Relaxed structures from a DFT study of SiHI adsorbed on Mo/Si-terminated tetragonal MoSi2(110)

They can include metastable forms and reference structures, such as a clean host or a free molecule. Learned potentials proposed many of the starting structures, and made any amorphous part.

A slab (HIMo28Si57), relaxed in rev-vdW-DF2 with the first 42 atoms held:
87
Lattice="12.0174 0 0 -6.0044 10.4182 0 0 0 22.5" pbc="T T F"
Si 10.746 0.245 6
Mo 8.155 0.744 6
Si 5.564 1.243 6
Si 3.021 1.733 6
Mo 0.43 2.232 6
Si 9.857 2.732 6
Si 7.314 3.222 6
Mo 4.723 3.721 6
Si 2.132 4.22 6
Si -0.411 4.71 6
Mo -3.002 5.209 6
Si 6.424 5.708 6
Si 3.881 6.198 6
Mo 1.29 6.697 6
Si -1.301 7.197 6
Si -3.844 7.686 6
Mo 5.583 8.186 6
Si 2.992 8.685 6
Si 0.449 9.175 6
Mo -2.142 9.674 6
Si -4.733 10.173 6
Mo 0 0 8.274
Si 9.426 0.499 8.274
Si 6.884 0.989 8.274
Mo 4.293 1.488 8.274
Si 1.702 1.988 8.274
Si -0.841 2.477 8.274
Mo 8.585 2.977 8.274
Si 5.994 3.476 8.274
Si 3.451 3.966 8.274
Mo 0.86 4.465 8.274
Si -1.731 4.964 8.274
Si 7.744 5.454 8.274
Mo 5.153 5.953 8.274
Si 2.562 6.452 8.274
Si 0.019 6.942 8.274
Mo -2.572 7.441 8.274
Si 6.854 7.941 8.274
Si 4.312 8.431 8.274
Mo 1.721 8.93 8.274
Si -0.871 9.429 8.274
Si -3.413 9.919 8.274
Mo 8.156 0.743 10.522
Si 3.03 1.734 10.549
Mo 4.725 3.719 10.502
Mo 9.011 5.212 10.518
Mo 1.29 6.694 10.516
Mo 5.585 8.186 10.518
Mo -2.137 9.678 10.504
Si 10.741 0.23 10.581
Si 5.572 1.24 10.56
Mo 0.421 2.239 10.565
Si 9.842 2.749 10.562
Si 7.301 3.226 10.568
Si 2.14 4.223 10.563
Si -0.416 4.716 10.61
Si 6.426 5.705 10.564
Si 3.879 6.198 10.56
Si -1.297 7.197 10.564
Si -3.846 7.692 10.56
Si 2.994 8.678 10.568
Si 0.448 9.174 10.569
Si -4.726 10.164 10.577
Mo 4.304 1.494 12.704
Mo 8.568 2.985 12.723
Mo 5.143 5.944 12.706
Mo -2.577 7.46 12.709
Mo 1.717 8.914 12.719
Si 6.91 0.993 12.831
Si 1.768 2.001 12.782
Si -0.996 2.306 12.783
Si 5.954 3.478 12.814
Si 3.484 3.959 12.827
Mo 0.875 4.493 12.799
Si 7.766 5.459 12.829
Si 2.539 6.442 12.811
Si 0.024 6.956 12.831
Si 6.832 7.89 12.819
Si 4.35 8.414 12.817
Si -0.903 9.432 12.82
Si -3.372 9.92 12.808
Mo -5.971 10.382 12.775
Si 9.353 0.451 12.857
Si -1.761 5.018 12.879
Si -0.267 3.372 14.706
I 0.241 0.72 15.555
H -1.353 3.671 15.709

A slab (HIMo28Si57), relaxed in rev-vdW-DF2 with the first 42 atoms held:
87
Lattice="12.0174 0 0 -6.0044 10.4182 0 0 0 22.5" pbc="T T F"
Si 10.746 0.245 6
Mo 8.155 0.744 6
Si 5.564 1.243 6
Si 3.021 1.733 6
Mo 0.43 2.232 6
Si 9.857 2.732 6
Si 7.314 3.222 6
Mo 4.723 3.721 6
Si 2.132 4.22 6
Si -0.411 4.71 6
Mo -3.002 5.209 6
Si 6.424 5.708 6
Si 3.881 6.198 6
Mo 1.29 6.697 6
Si -1.301 7.197 6
Si -3.844 7.686 6
Mo 5.583 8.186 6
Si 2.992 8.685 6
Si 0.449 9.175 6
Mo -2.142 9.674 6
Si -4.733 10.173 6
Mo 0 0 8.274
Si 9.426 0.499 8.274
Si 6.884 0.989 8.274
Mo 4.293 1.488 8.274
Si 1.702 1.988 8.274
Si -0.841 2.477 8.274
Mo 8.585 2.977 8.274
Si 5.994 3.476 8.274
Si 3.451 3.966 8.274
Mo 0.86 4.465 8.274
Si -1.731 4.964 8.274
Si 7.744 5.454 8.274
Mo 5.153 5.953 8.274
Si 2.562 6.452 8.274
Si 0.019 6.942 8.274
Mo -2.572 7.441 8.274
Si 6.854 7.941 8.274
Si 4.312 8.431 8.274
Mo 1.721 8.93 8.274
Si -0.871 9.429 8.274
Si -3.413 9.919 8.274
Mo 8.158 0.731 10.536
Mo 0.43 2.232 10.502
Mo 4.72 3.723 10.541
Mo 9.01 5.211 10.522
Si 3.873 6.211 10.545
Mo 1.287 6.689 10.509
Mo 5.59 8.206 10.501
Mo -2.138 9.671 10.521
Si 10.747 0.256 10.564
Si 5.566 1.25 10.596
Si 3.027 1.734 10.578
Si 9.847 2.73 10.574
Si 7.307 3.218 10.606
Si 2.136 4.21 10.568
Si -0.423 4.703 10.555
Si 6.423 5.729 10.563
Si -1.303 7.185 10.563
Si -3.845 7.695 10.567
Si 3.006 8.67 10.562
Si 0.447 9.152 10.57
Si -4.723 10.18 10.558
Mo 0.025 0.046 12.706
Mo 0.837 4.429 12.697
Mo 5.109 6.041 12.698
Mo -2.572 7.438 12.712
Si 9.453 0.52 12.849
Si 6.901 0.751 12.796
Mo 4.345 1.456 12.785
Si 1.713 1.986 12.794
Si -0.846 2.481 12.799
Mo 8.532 2.984 12.784
Si -1.77 4.939 12.833
Si 7.764 5.501 12.842
Si 2.524 6.35 12.793
Si 0.039 6.892 12.803
Si 6.824 7.976 12.822
Si 4.353 8.51 12.794
Mo 1.753 8.851 12.77
Si -0.91 9.382 12.838
Si -3.375 9.936 12.834
Si 5.97 3.743 12.856
Si 3.447 3.977 12.885
Si 6.416 2.209 14.452
I 1.662 9.112 15.54
H 6.431 2.3 15.947
